Relaxed surfaces of Y3Ge6N11 (P4bm)

Miller indices refer to the conventional cell with roughly a = 10.4 Å, c = 5.2 Å. A slab's termination, or an adsorbate's site, needn't be the most stable one. Unless it was free, the lattice is the bulk crystal's, which may come from another functional.

A (100) slab (12 Ge, 22 N and 6 Y atoms), relaxed in RPBE with the first 18 atoms held:
40
Lattice="5.2112 0 0 0 10.463 0 0 0 24.9512" pbc="T T F"
N 3.705 1.917 10.658
Ge 2.936 8.319 10.723
N 1.069 8.253 10.783
Ge 0.438 6.503 11.131
N 3.83 6.87 11.498
Y 5.186 3.302 11.79
N 3.705 9.665 11.777
Ge 2.936 0.863 12.004
N 1.069 0.923 12.07
Ge 2.936 6.095 12.947
N 1.069 6.155 12.882
N 3.705 4.434 13.174
Y 5.186 8.533 13.162
N 3.83 1.639 13.453
Ge 0.438 1.271 13.82
N 1.069 3.022 14.168
Ge 2.936 3.087 14.228
N 3.705 7.149 14.294
N 0.966 9.653 7.88
Ge 2.687 9.947 8.05
N 3.615 0.984 8.118
Y 0.338 7.661 8.406
N 3.617 4.096 8.486
Ge 0.144 4.066 8.843
Ge 2.897 2.466 9.038
N 3.609 8.551 8.958
N 1.058 2.58 9.426
N 0.806 5.651 9.529
Y 5.192 0.313 9.797
Y 5.192 5.544 15.154
N 0.806 0.42 15.423
N 1.058 7.811 15.525
Ge 2.897 7.698 15.913
N 3.609 3.32 15.993
Ge 0.144 9.298 16.108
Y 0.338 2.429 16.545
N 3.617 9.327 16.465
N 3.615 6.216 16.834
Ge 2.687 4.715 16.901
N 0.966 4.422 17.072

A (100) slab with H added as an adsorbate (12 Ge, 1 H, 22 N and 6 Y atoms, net moment 1 μB), relaxed in RPBE with the first 26 atoms held:
41
Lattice="5.2112 0 0 0 10.463 0 0 0 24.9512" pbc="T T F"
N 0.966 9.653 6.63
Ge 2.687 9.947 6.8
N 3.615 0.984 6.868
N 3.617 4.096 7.236
Y 0.338 7.661 7.156
Ge 0.144 4.066 7.593
N 3.609 8.551 7.708
Ge 2.897 2.466 7.788
N 1.058 2.58 8.176
N 0.806 5.651 8.279
Y 5.192 0.313 8.547
N 3.705 1.917 9.408
N 1.069 8.253 9.533
Ge 2.936 8.319 9.473
Ge 0.438 6.503 9.881
N 3.83 6.87 10.248
Y 5.186 3.302 10.54
N 3.705 9.665 10.527
N 1.069 0.923 10.82
Ge 2.936 0.863 10.754
N 1.069 6.155 11.632
Ge 2.936 6.095 11.697
N 3.705 4.434 11.924
Y 5.186 8.533 11.912
N 3.83 1.639 12.203
Ge 0.438 1.271 12.57
N 1.07 3.022 12.965
Ge 2.952 3.123 13.022
N 3.652 7.225 13.001
Y 5.198 5.52 13.858
N 0.8 0.468 14.207
N 1.031 7.852 14.281
Ge 2.871 7.775 14.619
N 3.708 3.464 14.697
Ge 0.13 9.355 14.856
Y 0.384 2.539 15.306
N 3.608 9.355 15.255
N 1.076 4.561 15.626
N 3.594 6.322 15.657
Ge 2.828 4.596 16.04
H 4.092 6.681 16.474

A (100) slab with H added as an adsorbate (12 Ge, 1 H, 22 N and 6 Y atoms, net moment 1 μB), relaxed in RPBE with the first 26 atoms held:
41
Lattice="5.2112 0 0 0 10.463 0 0 0 24.9512" pbc="T T F"
N 0.966 9.653 6.63
Ge 2.687 9.947 6.8
N 3.615 0.984 6.868
N 3.617 4.096 7.236
Y 0.338 7.661 7.156
Ge 0.144 4.066 7.593
N 3.609 8.551 7.708
Ge 2.897 2.466 7.788
N 1.058 2.58 8.176
N 0.806 5.651 8.279
Y 5.192 0.313 8.547
N 3.705 1.917 9.408
N 1.069 8.253 9.533
Ge 2.936 8.319 9.473
Ge 0.438 6.503 9.881
N 3.83 6.87 10.248
Y 5.186 3.302 10.54
N 3.705 9.665 10.527
N 1.069 0.923 10.82
Ge 2.936 0.863 10.754
N 1.069 6.155 11.632
Ge 2.936 6.095 11.697
N 3.705 4.434 11.924
Y 5.186 8.533 11.912
N 3.83 1.639 12.203
Ge 0.438 1.271 12.57
N 3.641 7.276 12.938
N 1.061 3.03 12.987
Ge 2.949 3.104 13.011
Y 5.202 5.597 13.879
N 0.741 0.408 14.163
N 0.974 7.829 14.243
Ge 2.804 7.673 14.557
N 3.583 3.269 14.803
H 3.16 10.073 14.855
N 3.607 9.222 15.211
Ge 0.279 9.336 15.157
Y 0.395 2.453 15.287
N 3.586 6.235 15.463
Ge 2.679 4.725 15.631
N 0.948 4.495 15.799

A (100) slab (12 Ge, 22 N and 6 Y atoms), relaxed in RPBE with the first 26 atoms held:
40
Lattice="5.2112 0 0 0 10.463 0 0 0 24.9512" pbc="T T F"
N 0.966 9.653 6.63
Ge 2.687 9.947 6.8
N 3.615 0.984 6.868
N 3.617 4.096 7.236
Y 0.338 7.661 7.156
Ge 0.144 4.066 7.593
N 3.609 8.551 7.708
Ge 2.897 2.466 7.788
N 1.058 2.58 8.176
N 0.806 5.651 8.279
Y 5.192 0.313 8.547
N 3.705 1.917 9.408
N 1.069 8.253 9.533
Ge 2.936 8.319 9.473
Ge 0.438 6.503 9.881
N 3.83 6.87 10.248
Y 5.186 3.302 10.54
N 3.705 9.665 10.527
N 1.069 0.923 10.82
Ge 2.936 0.863 10.754
N 1.069 6.155 11.632
Ge 2.936 6.095 11.697
N 3.705 4.434 11.924
Y 5.186 8.533 11.912
N 3.83 1.639 12.203
Ge 0.438 1.271 12.57
N 1.061 3.019 12.988
Ge 2.948 3.105 13.011
N 3.646 7.281 12.958
Y 5.184 5.602 13.898
N 0.779 0.429 14.185
N 1.009 7.838 14.263
Ge 2.855 7.75 14.615
N 3.593 3.315 14.782
Ge 0.091 9.323 14.86
N 3.569 9.354 15.234
Y 0.362 2.464 15.29
N 3.576 6.245 15.485
Ge 2.666 4.741 15.632
N 0.94 4.487 15.813

A (110) slab (24 Ge, 44 N and 12 Y atoms), relaxed in RPBE with the first 24 atoms held:
80
Lattice="10.4224 0 0 0 14.7969 0 0 0 22.6985" pbc="T T F"
N 1.069 0.91 9.865
N 6.28 0.91 9.865
N 1.069 6.489 9.865
N 6.28 6.489 9.865
N 3.83 1.382 11.349
N 9.041 1.382 11.349
Ge 0.438 1.901 11.349
Ge 5.649 1.901 11.349
N 0.617 3.699 11.349
N 5.828 3.699 11.349
Ge 0.438 5.497 11.349
Ge 5.649 5.497 11.349
N 3.83 6.016 11.349
N 9.041 6.016 11.349
Y 5.186 8.369 11.349
Y 10.397 8.369 11.349
N 0.617 11.098 11.349
N 5.828 11.098 11.349
Y 5.186 13.827 11.349
Y 10.397 13.827 11.349
N 1.069 0.91 12.833
N 6.28 0.91 12.833
N 1.069 6.489 12.833
N 6.28 6.489 12.833
Y 0.104 0.217 8.076
Y 0.104 7.182 8.076
N 3.014 2.103 8.252
N 3.014 5.295 8.252
N 9.195 1.954 8.388
N 9.195 5.445 8.388
N 0.882 9.496 8.74
N 0.882 12.699 8.74
Y 0.131 3.699 8.822
Y 4.313 3.699 8.77
N 6.077 9.44 9.043
N 3.594 11.098 8.984
N 8.78 11.098 8.977
N 6.077 12.755 9.043
Ge 2.654 9.532 9.058
Ge 7.835 9.497 9.086
Ge 2.654 12.664 9.058
Ge 7.835 12.699 9.086
N 8.886 8.098 9.406
N 8.886 14.098 9.406
Ge 0.188 11.098 9.488
Ge 5.429 11.098 9.521
Ge 2.952 0.985 9.677
Ge 8.12 1.113 9.668
Ge 8.12 6.285 9.668
Ge 2.952 6.414 9.677
N 3.529 8.212 9.78
N 3.529 13.983 9.78
N 8.741 8.212 12.919
N 8.741 13.983 12.919
Ge 8.163 0.985 13.021
Ge 2.908 1.113 13.031
Ge 2.908 6.285 13.031
Ge 8.163 6.414 13.021
Ge 0.217 11.098 13.177
Ge 5.399 11.098 13.21
N 3.675 8.098 13.293
N 3.675 14.098 13.293
Ge 2.624 9.497 13.612
Ge 7.865 9.532 13.64
Ge 2.624 12.699 13.612
Ge 7.865 12.664 13.64
N 0.866 9.44 13.655
N 3.569 11.098 13.721
N 8.806 11.098 13.715
N 0.866 12.755 13.655
Y 5.342 3.699 13.876
Y 9.524 3.699 13.928
N 6.093 9.496 13.959
N 6.093 12.699 13.959
N 3.984 1.954 14.311
N 3.984 5.445 14.311
N 8.225 2.103 14.447
N 8.225 5.295 14.447
Y 5.315 0.217 14.622
Y 5.315 7.182 14.622

A (110) slab with H added as an adsorbate (24 Ge, 1 H, 44 N and 12 Y atoms, net moment 1 μB), relaxed in RPBE with the first 48 atoms held:
81
Lattice="10.4224 0 0 0 14.7969 0 0 0 22.6985" pbc="T T F"
Y 0.104 0.217 6.826
Y 0.104 7.182 6.826
N 3.014 2.103 7.002
N 3.014 5.295 7.002
N 9.195 1.954 7.138
N 9.195 5.445 7.138
Y 4.313 3.699 7.52
N 0.882 9.496 7.49
N 0.882 12.699 7.49
Y 0.131 3.699 7.572
N 3.594 11.098 7.734
N 8.78 11.098 7.727
N 6.077 9.44 7.793
Ge 2.654 9.532 7.808
Ge 7.835 9.497 7.836
Ge 2.654 12.664 7.808
Ge 7.835 12.699 7.836
N 6.077 12.755 7.793
N 8.886 8.098 8.156
Ge 0.188 11.098 8.238
N 8.886 14.098 8.156
Ge 5.429 11.098 8.271
Ge 2.952 0.985 8.427
Ge 8.12 1.113 8.418
Ge 8.12 6.285 8.418
Ge 2.952 6.414 8.427
N 3.529 8.212 8.53
N 3.529 13.983 8.53
N 1.069 0.91 8.615
N 6.28 0.91 8.615
N 1.069 6.489 8.615
N 6.28 6.489 8.615
N 3.83 1.382 10.099
N 9.041 1.382 10.099
Ge 0.438 1.901 10.099
Ge 5.649 1.901 10.099
N 0.617 3.699 10.099
N 5.828 3.699 10.099
Ge 0.438 5.497 10.099
Ge 5.649 5.497 10.099
N 3.83 6.016 10.099
N 9.041 6.016 10.099
Y 5.186 8.369 10.099
Y 10.397 8.369 10.099
N 0.617 11.098 10.099
N 5.828 11.098 10.099
Y 5.186 13.827 10.099
Y 10.397 13.827 10.099
N 6.271 6.729 11.366
N 6.223 0.817 11.502
N 1.097 1.077 11.617
N 8.699 13.947 11.634
Ge 8.137 0.92 11.715
N 1.126 6.185 11.675
Ge 8.095 6.488 11.684
Ge 2.929 1.098 11.751
Ge 2.994 6.116 11.821
N 8.829 8.2 11.774
Ge 0.213 11.09 11.93
Ge 5.47 11.117 11.956
N 3.669 14.096 12.043
N 3.667 7.997 12.117
N 0.903 9.42 12.339
Ge 2.654 12.646 12.335
Ge 2.662 9.446 12.365
Ge 7.917 9.57 12.404
N 0.899 12.752 12.377
Y 9.518 3.765 12.455
N 3.608 11.06 12.452
N 8.831 11.125 12.488
Y 5.986 3.674 12.589
N 6.138 9.495 12.685
N 6.114 12.704 12.695
Ge 8.014 12.801 12.892
N 8.073 2.272 12.97
N 7.933 5.162 12.962
N 4.243 5.315 12.992
N 4.017 1.896 13.134
Y 5.385 7.145 13.341
Y 5.406 14.795 13.341
H 3.395 2.46 13.725

A (110) slab with H added as an adsorbate (24 Ge, 1 H, 44 N and 12 Y atoms, net moment 1 μB), relaxed in RPBE with the first 48 atoms held:
81
Lattice="10.4224 0 0 0 14.7969 0 0 0 22.6985" pbc="T T F"
Y 0.104 0.217 6.826
Y 0.104 7.182 6.826
N 3.014 2.103 7.002
N 3.014 5.295 7.002
N 9.195 1.954 7.138
N 9.195 5.445 7.138
Y 4.313 3.699 7.52
N 0.882 9.496 7.49
N 0.882 12.699 7.49
Y 0.131 3.699 7.572
N 3.594 11.098 7.734
N 8.78 11.098 7.727
N 6.077 9.44 7.793
Ge 2.654 9.532 7.808
Ge 7.835 9.497 7.836
Ge 2.654 12.664 7.808
Ge 7.835 12.699 7.836
N 6.077 12.755 7.793
N 8.886 8.098 8.156
Ge 0.188 11.098 8.238
N 8.886 14.098 8.156
Ge 5.429 11.098 8.271
Ge 2.952 0.985 8.427
Ge 8.12 1.113 8.418
Ge 8.12 6.285 8.418
Ge 2.952 6.414 8.427
N 3.529 8.212 8.53
N 3.529 13.983 8.53
N 1.069 0.91 8.615
N 6.28 0.91 8.615
N 1.069 6.489 8.615
N 6.28 6.489 8.615
N 3.83 1.382 10.099
N 9.041 1.382 10.099
Ge 0.438 1.901 10.099
Ge 5.649 1.901 10.099
N 0.617 3.699 10.099
N 5.828 3.699 10.099
Ge 0.438 5.497 10.099
Ge 5.649 5.497 10.099
N 3.83 6.016 10.099
N 9.041 6.016 10.099
Y 5.186 8.369 10.099
Y 10.397 8.369 10.099
N 0.617 11.098 10.099
N 5.828 11.098 10.099
Y 5.186 13.827 10.099
Y 10.397 13.827 10.099
N 6.266 6.775 11.307
N 6.264 0.783 11.46
N 1.241 0.958 11.525
N 8.797 8.333 11.647
Ge 8.127 1.016 11.735
N 1.113 6.218 11.666
Ge 8.076 6.629 11.657
Ge 3.125 1.087 11.833
Ge 2.992 6.178 11.819
N 8.835 14.084 11.785
Ge 0.246 11.101 11.939
Ge 5.499 11.127 11.965
N 3.707 7.998 12.149
N 3.729 14.059 12.051
Ge 2.7 12.626 12.332
H 0.693 0.887 12.387
N 0.93 9.434 12.361
Ge 2.692 9.437 12.394
Ge 7.93 9.666 12.401
N 0.948 12.765 12.361
N 3.643 11.05 12.48
N 8.874 11.198 12.512
Y 9.313 4.093 12.588
N 6.172 12.727 12.642
Y 5.587 3.54 12.671
N 6.17 9.517 12.724
N 8.043 2.41 12.948
Ge 8.049 12.871 12.935
N 4.228 5.332 12.966
N 4.121 1.851 13.16
N 7.857 5.555 13.164
Y 5.535 7.063 13.344
Y 5.456 0.03 13.374

A (110) slab (24 Ge, 44 N and 12 Y atoms), relaxed in RPBE with the first 48 atoms held:
80
Lattice="10.4224 0 0 0 14.7969 0 0 0 22.6985" pbc="T T F"
Y 0.104 0.217 6.826
Y 0.104 7.182 6.826
N 3.014 2.103 7.002
N 3.014 5.295 7.002
N 9.195 1.954 7.138
N 9.195 5.445 7.138
Y 4.313 3.699 7.52
N 0.882 9.496 7.49
N 0.882 12.699 7.49
Y 0.131 3.699 7.572
N 3.594 11.098 7.734
N 8.78 11.098 7.727
N 6.077 9.44 7.793
Ge 2.654 9.532 7.808
Ge 7.835 9.497 7.836
Ge 2.654 12.664 7.808
Ge 7.835 12.699 7.836
N 6.077 12.755 7.793
N 8.886 8.098 8.156
Ge 0.188 11.098 8.238
N 8.886 14.098 8.156
Ge 5.429 11.098 8.271
Ge 2.952 0.985 8.427
Ge 8.12 1.113 8.418
Ge 8.12 6.285 8.418
Ge 2.952 6.414 8.427
N 3.529 8.212 8.53
N 3.529 13.983 8.53
N 1.069 0.91 8.615
N 6.28 0.91 8.615
N 1.069 6.489 8.615
N 6.28 6.489 8.615
N 3.83 1.382 10.099
N 9.041 1.382 10.099
Ge 0.438 1.901 10.099
Ge 5.649 1.901 10.099
N 0.617 3.699 10.099
N 5.828 3.699 10.099
Ge 0.438 5.497 10.099
Ge 5.649 5.497 10.099
N 3.83 6.016 10.099
N 9.041 6.016 10.099
Y 5.186 8.369 10.099
Y 10.397 8.369 10.099
N 0.617 11.098 10.099
N 5.828 11.098 10.099
Y 5.186 13.827 10.099
Y 10.397 13.827 10.099
N 6.269 0.669 11.372
N 6.27 6.738 11.36
N 1.113 1.038 11.586
N 1.114 6.347 11.593
Ge 8.094 0.942 11.704
Ge 8.092 6.476 11.699
Ge 2.956 1.157 11.791
Ge 2.96 6.233 11.794
N 8.832 8.197 11.778
N 8.836 14.016 11.795
Ge 0.268 11.096 11.93
Ge 5.435 11.096 11.963
N 3.698 8.061 12.09
N 3.696 14.123 12.079
N 0.912 9.434 12.387
Ge 2.672 9.48 12.381
Ge 7.909 9.54 12.408
Ge 2.671 12.704 12.376
Ge 7.912 12.667 12.412
N 0.912 12.757 12.39
Y 9.288 3.723 12.51
N 3.608 11.093 12.492
N 8.855 11.102 12.469
Y 5.545 3.686 12.667
N 6.141 9.505 12.719
N 6.142 12.689 12.718
N 4.123 1.957 13.025
N 7.893 2.189 13.049
N 4.135 5.427 13.017
N 7.89 5.252 13.066
Y 5.409 0.225 13.342
Y 5.428 7.152 13.342

A (100) slab (12 Ge, 22 N and 6 Y atoms), relaxed in r2SCAN with the first 20 atoms held:
40
Lattice="5.1066 0 0 0 10.26 0 0 0 24.787" pbc="T T F"
N 0.935 5.958 6.591
Ge 2.632 5.674 6.768
N 3.528 4.194 6.894
Y 0.353 7.947 7.108
N 3.53 1.139 7.212
Ge 0.133 1.179 7.559
N 3.521 7.056 7.658
Ge 2.834 2.736 7.786
N 1.026 2.639 8.138
N 0.802 9.926 8.299
Y 5.096 4.873 8.533
N 3.619 3.247 9.395
Ge 2.874 7.255 9.398
N 1.037 7.308 9.457
Ge 0.407 9.019 9.819
N 3.709 8.728 10.111
Y 0.041 1.872 10.45
N 3.619 5.947 10.461
Ge 2.874 4.31 10.704
N 1.037 4.251 10.757
N 1.035 9.43 11.484
Ge 2.876 9.395 11.626
Y 0.103 7.019 11.753
N 3.629 0.757 11.97
N 3.725 3.563 12.169
Ge 0.416 3.903 12.483
N 3.571 8.168 12.792
N 1.028 2.184 12.887
Ge 2.883 2.118 12.959
Y 0 9.951 13.739
N 0.77 4.79 14.017
N 0.983 7.739 14.097
Ge 2.793 7.8 14.444
N 3.455 2.015 14.734
Ge 0.065 6.302 14.701
Y 0.373 2.795 15.203
N 3.491 6.268 15.162
N 3.456 9.335 15.216
Ge 2.595 0.55 15.504
N 0.885 0.766 15.69

A (100) slab with CO added as an adsorbate (1 C, 24 Ge, 44 N, 1 O and 12 Y atoms), relaxed in r2SCAN with the first 40 atoms held:
82
Lattice="10.2131 0 0 0 10.26 0 0 0 24.787" pbc="T T F"
N 0.935 5.958 6.591
N 6.042 5.958 6.591
Ge 2.632 5.674 6.768
Ge 7.738 5.674 6.768
N 3.528 4.194 6.894
N 8.635 4.194 6.894
Y 0.353 7.947 7.108
Y 5.46 7.947 7.108
N 3.53 1.139 7.212
N 8.637 1.139 7.212
Ge 0.133 1.179 7.559
Ge 5.24 1.179 7.559
N 3.521 7.056 7.658
N 8.628 7.056 7.658
Ge 2.834 2.736 7.786
Ge 7.94 2.736 7.786
N 1.026 2.639 8.138
N 6.132 2.639 8.138
N 0.802 9.926 8.299
N 5.909 9.926 8.299
Y 5.096 4.873 8.533
Y 10.203 4.873 8.533
N 3.619 3.247 9.395
N 8.725 3.247 9.395
Ge 2.874 7.255 9.398
Ge 7.981 7.255 9.398
N 1.037 7.308 9.457
N 6.143 7.308 9.457
Ge 0.407 9.019 9.819
Ge 5.513 9.019 9.819
N 3.709 8.728 10.111
N 8.816 8.728 10.111
Y 0.041 1.872 10.45
Y 5.148 1.872 10.45
N 3.619 5.947 10.461
N 8.725 5.947 10.461
Ge 2.874 4.31 10.704
Ge 7.981 4.31 10.704
N 1.037 4.251 10.757
N 6.143 4.251 10.757
N 1.016 9.423 11.496
N 6.2 9.392 11.477
Ge 2.831 9.449 11.597
Y 0.157 6.935 11.727
Y 5.171 7.038 11.748
Ge 8.069 9.346 11.668
N 3.539 0.844 11.819
N 8.788 0.732 11.989
N 8.818 3.543 12.193
N 3.728 3.614 12.174
Ge 5.526 3.843 12.539
Ge 0.4 3.994 12.457
N 6.129 2.079 12.805
N 8.804 8.129 12.83
Ge 2.876 2.176 12.948
N 3.601 8.374 12.9
Ge 7.984 2.047 12.972
N 1.016 2.352 13.052
N 0.818 5.418 13.478
Y 5.151 10.025 13.458
N 6.169 7.512 13.935
Y 10.163 9.98 13.917
N 5.794 4.52 14.225
N 3.692 1.906 14.54
Ge 7.944 7.76 14.453
Ge 2.997 7.975 14.626
N 1.185 8.088 14.602
Ge 5.248 6.167 14.713
Ge 0.217 6.57 14.747
N 8.229 2.027 14.821
Y 10.189 2.94 15.184
N 8.763 6.283 15.229
N 8.46 9.356 15.169
Y 5.805 2.499 15.269
N 3.622 6.416 15.292
N 5.903 0.048 15.598
N 3.621 9.577 15.619
Ge 2.657 0.966 15.73
N 0.928 1.137 15.797
C 4.708 0.02 16.119
Ge 7.835 0.375 16.278
O 4.276 1.038 16.911

A (100) slab with CO added as an adsorbate (1 C, 24 Ge, 44 N, 1 O and 12 Y atoms), relaxed in r2SCAN with the first 40 atoms held:
82
Lattice="10.2131 0 0 0 10.26 0 0 0 24.787" pbc="T T F"
N 0.935 5.958 6.591
N 6.042 5.958 6.591
Ge 2.632 5.674 6.768
Ge 7.738 5.674 6.768
N 3.528 4.194 6.894
N 8.635 4.194 6.894
Y 0.353 7.947 7.108
Y 5.46 7.947 7.108
N 3.53 1.139 7.212
N 8.637 1.139 7.212
Ge 0.133 1.179 7.559
Ge 5.24 1.179 7.559
N 3.521 7.056 7.658
N 8.628 7.056 7.658
Ge 2.834 2.736 7.786
Ge 7.94 2.736 7.786
N 1.026 2.639 8.138
N 6.132 2.639 8.138
N 0.802 9.926 8.299
N 5.909 9.926 8.299
Y 5.096 4.873 8.533
Y 10.203 4.873 8.533
N 3.619 3.247 9.395
N 8.725 3.247 9.395
Ge 2.874 7.255 9.398
Ge 7.981 7.255 9.398
N 1.037 7.308 9.457
N 6.143 7.308 9.457
Ge 0.407 9.019 9.819
Ge 5.513 9.019 9.819
N 3.709 8.728 10.111
N 8.816 8.728 10.111
Y 0.041 1.872 10.45
Y 5.148 1.872 10.45
N 3.619 5.947 10.461
N 8.725 5.947 10.461
Ge 2.874 4.31 10.704
Ge 7.981 4.31 10.704
N 1.037 4.251 10.757
N 6.143 4.251 10.757
N 1.039 9.457 11.484
N 6.131 9.538 11.468
Ge 2.885 9.357 11.628
Ge 7.963 9.501 11.571
Y 0.046 7.071 11.742
N 8.712 0.866 11.943
Y 5.227 6.928 12.011
N 3.65 0.691 12.053
N 3.716 3.485 12.127
N 8.805 3.672 12.216
Ge 5.498 3.911 12.428
Ge 0.396 3.94 12.473
N 3.504 8.095 12.846
N 8.691 8.338 12.777
Ge 2.862 2.08 12.932
N 1.008 2.215 12.884
Ge 7.99 2.217 12.99
N 6.139 2.26 12.974
N 5.501 5.171 13.665
Y 10.166 10.112 13.706
Y 5.171 9.99 13.809
N 0.741 4.892 14.001
N 0.865 7.841 14.18
N 6.11 7.818 14.211
Ge 2.664 7.977 14.446
Ge 7.888 8.126 14.41
N 3.305 2.094 14.745
N 8.686 2.157 14.72
Ge 10.157 6.361 14.669
Ge 6.209 6.12 15.128
N 8.451 6.477 15.058
Y 0.557 2.825 15.206
Y 5.256 3.068 15.218
N 8.513 9.606 15.222
N 3.474 9.384 15.256
Ge 2.576 0.589 15.544
Ge 7.679 0.841 15.55
N 3.115 6.542 15.577
N 0.865 0.754 15.741
N 5.97 1.087 15.739
C 3.361 5.49 16.038
O 3.595 4.422 16.537

A (100) slab with CO added as an adsorbate (1 C, 24 Ge, 44 N, 1 O and 12 Y atoms), relaxed in r2SCAN with the first 40 atoms held:
82
Lattice="10.2131 0 0 0 10.26 0 0 0 24.787" pbc="T T F"
N 0.935 5.958 6.591
N 6.042 5.958 6.591
Ge 2.632 5.674 6.768
Ge 7.738 5.674 6.768
N 3.528 4.194 6.894
N 8.635 4.194 6.894
Y 0.353 7.947 7.108
Y 5.46 7.947 7.108
N 3.53 1.139 7.212
N 8.637 1.139 7.212
Ge 0.133 1.179 7.559
Ge 5.24 1.179 7.559
N 3.521 7.056 7.658
N 8.628 7.056 7.658
Ge 2.834 2.736 7.786
Ge 7.94 2.736 7.786
N 1.026 2.639 8.138
N 6.132 2.639 8.138
N 0.802 9.926 8.299
N 5.909 9.926 8.299
Y 5.096 4.873 8.533
Y 10.203 4.873 8.533
N 3.619 3.247 9.395
N 8.725 3.247 9.395
Ge 2.874 7.255 9.398
Ge 7.981 7.255 9.398
N 1.037 7.308 9.457
N 6.143 7.308 9.457
Ge 0.407 9.019 9.819
Ge 5.513 9.019 9.819
N 3.709 8.728 10.111
N 8.816 8.728 10.111
Y 0.041 1.872 10.45
Y 5.148 1.872 10.45
N 3.619 5.947 10.461
N 8.725 5.947 10.461
Ge 2.874 4.31 10.704
Ge 7.981 4.31 10.704
N 1.037 4.251 10.757
N 6.143 4.251 10.757
N 1.038 9.44 11.48
N 6.156 9.466 11.473
Ge 2.882 9.403 11.612
Y 0.109 7.012 11.747
Ge 8.002 9.394 11.652
Y 5.247 6.995 11.753
N 3.598 0.796 11.911
N 8.774 0.745 12.052
N 8.849 3.542 12.169
N 3.68 3.567 12.17
Ge 0.442 3.873 12.501
Ge 5.457 3.929 12.455
N 3.586 8.132 12.742
N 6.122 2.215 12.841
N 8.675 8.141 12.796
Ge 2.897 2.111 13.033
Ge 7.969 2.117 12.962
N 1.026 2.178 13.015
Y 5.033 10.026 13.638
Y 0.181 9.962 13.755
N 5.78 4.944 13.915
N 0.656 4.805 14.041
N 0.964 7.725 14.038
N 6.073 7.841 14.145
Ge 2.766 7.917 14.401
Ge 7.886 7.861 14.456
N 3.659 2.141 14.701
Ge 0.029 6.356 14.708
Ge 5.105 6.424 14.709
N 2.983 9.706 14.73
N 8.199 2.194 14.857
Y 5.722 2.882 15.139
N 8.552 9.459 15.125
N 8.582 6.35 15.249
Y 0.029 3.055 15.335
N 3.474 6.509 15.321
Ge 7.555 0.547 15.559
N 5.808 0.717 15.731
N 0.632 0.869 15.805
Ge 3.195 0.785 15.897
C 1.349 1.462 16.648
O 1.211 2.558 17.277

A (100) slab with CO added as an adsorbate (1 C, 24 Ge, 44 N, 1 O and 12 Y atoms), relaxed in r2SCAN with the first 40 atoms held:
82
Lattice="10.2131 0 0 0 10.26 0 0 0 24.787" pbc="T T F"
N 0.935 5.958 6.591
N 6.042 5.958 6.591
Ge 2.632 5.674 6.768
Ge 7.738 5.674 6.768
N 3.528 4.194 6.894
N 8.635 4.194 6.894
Y 0.353 7.947 7.108
Y 5.46 7.947 7.108
N 3.53 1.139 7.212
N 8.637 1.139 7.212
Ge 0.133 1.179 7.559
Ge 5.24 1.179 7.559
N 3.521 7.056 7.658
N 8.628 7.056 7.658
Ge 2.834 2.736 7.786
Ge 7.94 2.736 7.786
N 1.026 2.639 8.138
N 6.132 2.639 8.138
N 0.802 9.926 8.299
N 5.909 9.926 8.299
Y 5.096 4.873 8.533
Y 10.203 4.873 8.533
N 3.619 3.247 9.395
N 8.725 3.247 9.395
Ge 2.874 7.255 9.398
Ge 7.981 7.255 9.398
N 1.037 7.308 9.457
N 6.143 7.308 9.457
Ge 0.407 9.019 9.819
Ge 5.513 9.019 9.819
N 3.709 8.728 10.111
N 8.816 8.728 10.111
Y 0.041 1.872 10.45
Y 5.148 1.872 10.45
N 3.619 5.947 10.461
N 8.725 5.947 10.461
Ge 2.874 4.31 10.704
Ge 7.981 4.31 10.704
N 1.037 4.251 10.757
N 6.143 4.251 10.757
N 1.024 9.556 11.45
N 6.105 9.646 11.434
Ge 2.869 9.413 11.615
Ge 7.925 9.515 11.565
Y 10.17 7.156 11.838
N 8.703 0.885 11.94
N 3.796 3.395 12.032
N 3.63 0.723 12.098
Y 5.055 6.875 12.06
N 8.807 3.711 12.26
Ge 5.516 3.902 12.424
Ge 0.399 3.968 12.429
N 8.551 8.325 12.796
N 3.541 8.259 12.906
Ge 2.883 2.126 12.978
Ge 7.992 2.227 12.997
N 1.017 2.298 12.97
N 6.154 2.265 13.013
O 2.87 5.545 13.164
N 5.63 5.11 13.715
Y 10.118 10.212 13.692
Y 5.152 9.969 13.812
N 0.728 5.094 13.922
N 0.8 8.142 13.992
C 2.04 5.596 14.076
N 6.076 7.797 14.299
Ge 2.582 8.108 14.45
Ge 7.886 8.035 14.499
N 3.353 2.197 14.802
N 8.626 2.17 14.752
Ge 0.164 6.748 15.006
Y 0.436 2.896 15.239
Y 5.393 3.046 15.188
Ge 5.846 6.173 15.201
N 2.15 6.336 15.23
N 8.49 9.606 15.194
N 8.66 6.568 15.329
N 3.452 9.435 15.354
Ge 2.588 0.686 15.589
Ge 7.651 0.808 15.583
N 0.874 0.893 15.782
N 5.946 1.054 15.786
